Relaxed crystal structures

Co9O10 (C2), relaxed in r2SCAN+U:
{"group": "C2", "cell": {"a": 16.332, "b": 4.556, "c": 6.404, "beta": 100.83}, "sites": [["Co", "4c", 0.1011, 0.5, 0.3085], ["Co", "4c", 0.0924, 0.4978, 0.8174], ["Co", "4c", 0.2016, -0.0029, 0.1014], ["Co", "4c", 0.1995, 0.0007, 0.607], ["Co", "2b", 0, -0.0022, 0.5], ["O", "4c", 0.1125, 0.2817, 0.0553], ["O", "4c", -0.0022, 0.7199, 0.2691], ["O", "4c", 0.2005, 0.7546, 0.3547], ["O", "4c", 0.0997, 0.2544, 0.5637], ["O", "4c", 0.1948, 0.7378, 0.85]]}

CoO2 (P-4m2), relaxed in r2SCAN+U:
{"group": "P-4m2", "cell": {"a": 6.162, "c": 7.055}, "sites": [["Co", "4j", 0.2495, 0, 0.1565], ["O", "2e", 0, 0, 0.2803], ["O", "4h", 0.2277, 0.2277, 0], ["O", "2g", 0.5, 0, 0.274]]}

Co2O3 (C2/m), relaxed in PBE+U:
{"group": "C2/m", "cell": {"a": 10.86, "b": 2.91, "c": 6.268, "beta": 104.89}, "sites": [["Co", "4i", 0.1236, 0, 0.8247], ["Co", "4i", 0.3378, 0, 0.6703], ["O", "4i", 0.1972, 0, 0.1454], ["O", "4i", 0.1581, 0, 0.5267], ["O", "4i", 0.489, 0, 0.2102]]}

Co2O3 (R-3c), relaxed in PBE+U:
{"group": "R-3c", "cell": {"a": 4.817, "c": 13.056}, "sites": [["Co", "12c", 0, 0, 0.3474], ["O", "18e", 0.3021, 0, 0.25]]}
